Relaxed point defects in CoNb2N3 (P-62m)

Each is one defect in a periodic cell, named by the atoms that it adds and removes. Nearby atoms may have rearranged, and its site needn't be the most stable one. Unless it was free, the lattice is the bulk crystal's, which may come from another functional.

Re in place of one Co atom (Co15N48Nb32Re, net moment 27.6 μB), relaxed in r2SCAN:
96
Lattice="5.1271 -8.8804 0 -10.2542 0 0 0 0 -11.4135" pbc="T T T"
N -0.975 -7.196 -11.41
N 1.592 -6.127 -11.41
N -5.744 -4.442 -11.41
N -0.617 -4.438 -11.41
N -3.535 -2.753 -11.41
N -6.102 -1.685 -11.41
Nb -2.57 -7.395 -9.985
Nb 2.563 -7.409 -9.985
Nb -5.119 -5.924 -9.985
Nb 0 -5.92 -9.986
Nb -5.127 -2.96 -9.986
Nb 0.008 -2.957 -9.985
Nb -7.697 -1.485 -9.985
Nb -2.564 -1.472 -9.985
N -0.97 -7.195 -8.566
N -3.53 -6.113 -8.567
N 1.589 -6.122 -8.566
N -5.747 -4.437 -8.566
N -0.62 -4.443 -8.566
N -3.538 -2.758 -8.566
N 1.598 -2.767 -8.567
N -6.097 -1.685 -8.566
N -3.195 0 -8.567
N 4.152 -7.192 -8.539
N -0.975 -1.688 -8.539
N -8.305 0 -8.539
Co -2.561 -4.435 -8.383
Co 2.567 -4.445 -8.383
Co -5.133 0 -8.383
Co 0 0 -8.361
Nb -2.563 -7.4 -7.134
Nb 2.563 -7.4 -7.134
Nb -5.127 -5.919 -7.134
Nb 0 -5.92 -7.135
Nb -5.127 -2.96 -7.135
Nb 0 -2.961 -7.134
Nb -7.69 -1.48 -7.134
Nb -2.564 -1.481 -7.134
Co -2.564 -4.441 -5.878
Co 2.563 -4.439 -5.878
Co -5.126 0 -5.878
Co 0 0 -5.867
N -0.969 -7.203 -5.704
N 4.155 -7.197 -5.699
N -3.534 -6.121 -5.704
N 1.595 -6.118 -5.704
N -5.753 -4.441 -5.704
N -0.626 -4.44 -5.704
N -3.532 -2.762 -5.704
N 1.593 -2.759 -5.704
N -6.096 -1.678 -5.704
N -0.972 -1.684 -5.699
N -8.31 0 -5.699
N -3.186 0 -5.704
Nb -2.561 -7.4 -4.283
Nb 2.562 -7.398 -4.283
Nb -5.128 -5.918 -4.283
Nb 0 -5.92 -4.286
Nb -5.127 -2.96 -4.286
Nb -0.001 -2.963 -4.283
Nb -7.688 -1.48 -4.283
Nb -2.565 -1.483 -4.283
N -0.968 -7.196 -2.864
N 4.148 -7.185 -2.88
N -3.531 -6.116 -2.863
N 1.588 -6.12 -2.864
N -5.748 -4.436 -2.864
N -0.621 -4.445 -2.864
N -3.539 -2.76 -2.864
N 1.596 -2.765 -2.863
N -6.095 -1.685 -2.864
N -0.979 -1.695 -2.88
N -8.296 0 -2.88
N -3.192 0 -2.863
Co -2.561 -4.435 -2.684
Co 2.566 -4.445 -2.684
Co -5.133 0 -2.684
Co 0 0 -2.638
Nb -2.561 -7.392 -1.436
Nb 2.555 -7.402 -1.436
Nb -5.122 -5.914 -1.436
Nb 0 -5.92 -1.431
Nb -5.127 -2.96 -1.431
Nb 0.005 -2.966 -1.436
Nb -7.688 -1.488 -1.436
Nb -2.572 -1.478 -1.436
Co 2.576 -4.461 -0.184
Co -2.551 -4.419 -0.184
Co -5.152 0 -0.184
N 4.151 -7.19 -0.002
N -3.514 -6.087 -0.003
N 1.613 -2.794 -0.003
N -0.976 -1.69 -0.002
N -8.302 0 -0.002
N -3.226 0 -0.003
Re 0 0 -0.02
